Relaxed structures: F-43m TiCoSb(110) on P2/c ScTaO4(110)

3 cells of TiCoSb(110) on 2 of ScTaO4(110), with [1-12] along [1-10]; the film is strained by +4.2% and +0.8% in the plane and −1.5% along its normal. The learned potential PET-MAD placed the film on the substrate, for up to three pairs of terminations. DFT then relaxed up to 6 Å on each side of the interface, with the rest of the substrate held and the rest of the film rigid, and the same atoms of each slab alone.

The interface (33 Co, 80 O, 33 Sb, 20 Sc, 20 Ta and 33 Ti atoms), relaxed in r2SCAN+rVV10:
219
Lattice="-0.1221 7.4342 0 -10.2169 0 0 0 0 53.76" pbc="T T F"
O -8.853 0.898 6.642
O -3.745 0.898 6.642
O -8.394 4.347 6.705
O -3.286 4.347 6.705
Sc -8.621 6.354 7.275
Sc -3.513 6.354 7.275
Ta -8.872 2.64 7.385
Ta -3.764 2.64 7.385
O -5.492 3.022 7.798
O -0.383 3.022 7.798
O -6.865 6.916 7.896
O -1.757 6.916 7.896
O -7.984 2.359 9.02
O -2.876 2.359 9.02
O -9.606 6.033 9.033
O -4.498 6.033 9.033
Ta -6.19 6.923 9.621
Ta -1.082 6.923 9.621
Sc -6.192 3.192 9.669
Sc -1.083 3.192 9.669
O -5.337 1.213 9.869
O -0.229 1.213 9.869
O -7.102 5.03 9.904
O -1.994 5.03 9.904
O -9.549 3.717 10.72
O -4.441 3.717 10.72
O -7.835 7.325 10.674
O -2.727 7.325 10.674
Sc -8.721 1.682 10.934
Sc -3.613 1.682 10.934
Ta -8.745 5.409 10.935
Ta -3.637 5.409 10.935
O -5.266 6.382 11.465
O -0.158 6.382 11.465
O -6.998 2.675 11.589
O -1.889 2.675 11.589
O -7.994 5.328 12.663
O -2.885 5.328 12.663
O -9.679 1.627 12.763
O -4.571 1.627 12.763
Ta -6.202 2.616 13.299
Ta -1.094 2.616 13.299
Sc -6.263 6.332 13.3
Sc -1.155 6.332 13.3
O -7.125 0.713 13.536
O -2.017 0.713 13.536
O -5.439 4.335 13.504
O -0.331 4.335 13.504
O -7.834 2.98 14.362
O -2.725 2.98 14.362
O -9.642 6.793 14.395
O -4.533 6.793 14.395
Ta -8.757 1.078 14.6
Ta -3.648 1.078 14.6
Sc -8.818 4.796 14.599
Sc -3.709 4.796 14.599
O -5.28 2.066 15.135
O -0.171 2.066 15.135
O -7.087 5.8 15.235
O -1.979 5.8 15.235
O -7.994 0.995 16.329
O -2.885 0.995 16.329
O -9.802 4.729 16.429
O -4.693 4.729 16.429
Sc -6.263 1.999 16.965
Sc -1.155 1.999 16.965
Ta -6.324 5.717 16.964
Ta -1.216 5.717 16.964
O -5.439 0.002 17.169
O -0.331 0.002 17.169
O -7.247 3.815 17.202
O -2.139 3.815 17.202
O -7.956 6.082 18.028
O -2.848 6.082 18.028
O -9.642 2.46 18.061
O -4.533 2.46 18.061
Sc -8.818 0.463 18.265
Sc -3.709 0.463 18.265
Ta -8.879 4.179 18.266
Ta -3.77 4.179 18.266
O -5.402 5.168 18.801
O -0.293 5.168 18.801
O -7.087 1.467 18.901
O -1.979 1.467 18.901
O -8.192 4.106 20.03
O -2.976 4.102 19.976
O -9.793 0.342 20.07
O -4.603 0.43 20.102
Ta -6.27 1.353 20.611
Ta -1.151 1.395 20.581
Sc -1.269 5.134 20.606
Sc -6.421 4.989 20.659
O -5.519 3.059 20.819
O -0.46 3.153 20.756
O -2.218 6.966 20.83
O -7.349 6.841 20.864
O -7.883 1.71 21.677
O -4.69 5.525 21.712
O -2.628 1.78 21.898
Sc -3.741 3.579 21.927
Ta -3.842 7.191 21.939
Sc -9.053 3.389 22.035
O -9.943 5.611 22.048
Ta -8.905 7.28 21.978
O -5.345 0.739 22.448
O -0.092 1.045 22.395
O -2.166 4.742 22.51
O -7.295 4.291 22.617
O -8.136 7.135 23.612
O -3.043 7.257 23.607
O -4.631 3.319 23.68
O -10.229 3.502 23.71
Sc -1.447 1.151 23.903
Ta -0.943 5.121 23.956
Sc -6.222 0.252 24.233
Ta -6.259 3.997 24.182
O -5.78 5.747 24.492
O -0.51 6.966 24.613
O -6.922 2.17 24.794
O -2.303 4.905 25.226
Sb -8.484 4.732 26.532
Sb -1.71 2.188 26.643
Ti -10.284 7.018 26.567
Ti -6.845 2.227 26.701
Ti -3.457 4.583 26.737
Co -0.917 4.754 26.692
Co -4.324 2.384 26.814
Sb -5.221 7.375 26.841
Co -7.805 7.189 26.905
Ti -0.07 3.568 28.642
Co -0.917 0.993 28.711
Sb -8.634 1.109 28.712
Ti -3.407 1.101 28.745
Co -7.79 3.526 28.702
Ti -7 6.035 28.691
Co -4.35 5.952 28.694
Sb -1.82 6.019 28.69
Sb -5.262 3.582 28.755
Ti -6.896 2.29 30.729
Co -4.316 2.286 30.74
Sb -1.747 2.32 30.727
Sb -8.635 4.792 30.734
Ti -3.502 4.77 30.722
Co -0.963 4.764 30.725
Ti -0.156 7.245 30.727
Co -7.823 7.252 30.735
Sb -5.26 7.263 30.721
Co -0.904 1.044 32.755
Sb -8.566 1.074 32.755
Ti -3.457 1.068 32.757
Co -7.756 3.522 32.755
Ti -0.092 3.546 32.757
Sb -5.201 3.552 32.755
Ti -6.944 6.024 32.757
Co -4.391 6 32.755
Sb -1.836 6.03 32.755
Ti -6.883 2.307 34.791
Co -4.33 2.283 34.789
Sb -1.775 2.313 34.79
Sb -8.627 4.791 34.79
Ti -3.518 4.785 34.791
Co -0.965 4.761 34.789
Co -7.817 7.239 34.789
Sb -5.262 7.269 34.79
Ti -0.153 7.263 34.791
Co -0.904 1.044 36.823
Sb -8.566 1.074 36.824
Ti -3.457 1.068 36.825
Co -7.756 3.522 36.823
Ti -0.092 3.546 36.825
Sb -5.201 3.552 36.824
Ti -6.944 6.024 36.825
Co -4.391 6 36.823
Sb -1.836 6.03 36.824
Ti -6.883 2.307 38.859
Co -4.33 2.283 38.858
Sb -1.775 2.313 38.858
Sb -8.627 4.791 38.858
Ti -3.518 4.785 38.859
Co -0.965 4.761 38.858
Co -7.817 7.239 38.858
Sb -5.262 7.269 38.858
Ti -0.153 7.263 38.859
Co -0.904 1.044 40.892
Sb -8.566 1.074 40.892
Ti -3.457 1.068 40.894
Co -7.756 3.522 40.892
Ti -0.092 3.546 40.894
Sb -5.201 3.552 40.892
Ti -6.944 6.024 40.894
Co -4.391 6 40.892
Sb -1.836 6.03 40.892
Ti -6.873 2.297 42.896
Co -4.328 2.275 42.883
Sb -1.77 2.303 42.938
Sb -8.622 4.781 42.938
Ti -3.508 4.775 42.896
Co -0.963 4.753 42.883
Co -7.815 7.231 42.883
Sb -5.257 7.259 42.938
Ti -0.143 7.253 42.896
Sb -8.564 1.075 44.897
Sb -5.199 3.553 44.897
Sb -1.834 6.031 44.897
Co -0.872 0.997 44.952
Ti -3.459 1.066 45.009
Co -7.724 3.475 44.952
Ti -0.094 3.544 45.009
Ti -6.946 6.022 45.009
Co -4.359 5.953 44.952
Ti -6.828 2.236 46.816
Co -4.294 2.224 46.768
Ti -3.464 4.714 46.816
Co -0.929 4.702 46.768
Ti -10.315 7.192 46.816
Co -7.781 7.181 46.768
Sb -1.726 2.25 47.12
Sb -8.578 4.728 47.12
Sb -5.213 7.206 47.12

The strained slab of F-43m TiCoSb(110) alone (33 Co, 33 Sb and 33 Ti atoms), relaxed in r2SCAN+rVV10:
99
Lattice="-0.1221 7.4342 0 -10.2169 0 0 0 0 33.6" pbc="T T F"
Sb -1.623 2.199 6.482
Sb -8.475 4.677 6.482
Sb -5.11 7.155 6.482
Ti -6.741 2.194 6.811
Ti -3.376 4.673 6.811
Ti -10.228 7.151 6.811
Co -4.225 2.232 6.856
Co -0.86 4.71 6.856
Co -7.712 7.188 6.856
Co -0.791 0.968 8.648
Ti -3.405 1.069 8.608
Co -7.643 3.446 8.648
Ti -10.257 3.547 8.608
Co -4.278 5.924 8.648
Ti -6.892 6.025 8.608
Sb -8.509 1.077 8.733
Sb -5.144 3.555 8.733
Sb -1.779 6.033 8.733
Ti -6.796 2.261 10.721
Co -4.257 2.264 10.726
Sb -1.695 2.281 10.681
Ti -3.431 4.74 10.721
Co -0.892 4.742 10.726
Sb -8.547 4.759 10.681
Ti -10.283 7.218 10.721
Co -7.744 7.221 10.726
Sb -5.182 7.237 10.681
Ti -3.386 1.048 12.732
Co -0.833 1.023 12.731
Sb -8.495 1.053 12.731
Ti -10.238 3.526 12.732
Co -7.685 3.501 12.731
Sb -5.13 3.531 12.731
Ti -6.873 6.004 12.732
Co -4.32 5.979 12.731
Sb -1.765 6.009 12.731
Ti -6.812 2.287 14.767
Co -4.259 2.262 14.765
Sb -1.704 2.292 14.765
Co -0.894 4.74 14.765
Sb -8.556 4.77 14.765
Ti -3.447 4.765 14.767
Ti -10.299 7.243 14.767
Co -7.746 7.218 14.765
Sb -5.191 7.248 14.765
Ti -3.386 1.048 16.801
Co -0.833 1.023 16.799
Sb -8.495 1.053 16.8
Ti -10.238 3.526 16.801
Co -7.685 3.501 16.799
Sb -5.13 3.531 16.8
Ti -6.873 6.004 16.801
Co -4.32 5.979 16.799
Sb -1.765 6.009 16.8
Ti -6.812 2.287 18.835
Co -4.259 2.262 18.834
Sb -1.704 2.292 18.834
Co -0.894 4.74 18.834
Sb -8.556 4.77 18.834
Ti -3.447 4.765 18.835
Ti -10.299 7.243 18.835
Co -7.746 7.218 18.834
Sb -5.191 7.248 18.834
Ti -3.386 1.048 20.87
Co -0.833 1.023 20.868
Sb -8.495 1.053 20.868
Ti -10.238 3.526 20.87
Co -7.685 3.501 20.868
Sb -5.13 3.531 20.868
Ti -6.873 6.004 20.87
Co -4.32 5.979 20.868
Sb -1.765 6.009 20.868
Ti -6.802 2.276 22.872
Co -4.257 2.254 22.859
Sb -1.699 2.283 22.913
Co -0.892 4.732 22.859
Sb -8.551 4.761 22.913
Ti -3.437 4.754 22.872
Ti -10.289 7.232 22.872
Co -7.744 7.21 22.859
Sb -5.186 7.239 22.913
Co -0.801 0.976 24.928
Sb -8.493 1.054 24.872
Co -7.653 3.455 24.928
Sb -5.128 3.532 24.872
Co -4.288 5.933 24.928
Sb -1.763 6.01 24.872
Ti -3.388 1.045 24.985
Ti -10.24 3.523 24.985
Ti -6.875 6.002 24.985
Co -4.223 2.204 26.744
Co -0.858 4.682 26.744
Co -7.71 7.16 26.744
Ti -6.757 2.215 26.792
Ti -3.393 4.693 26.792
Ti -10.244 7.171 26.792
Sb -1.655 2.229 27.096
Sb -8.507 4.707 27.096
Sb -5.142 7.185 27.096
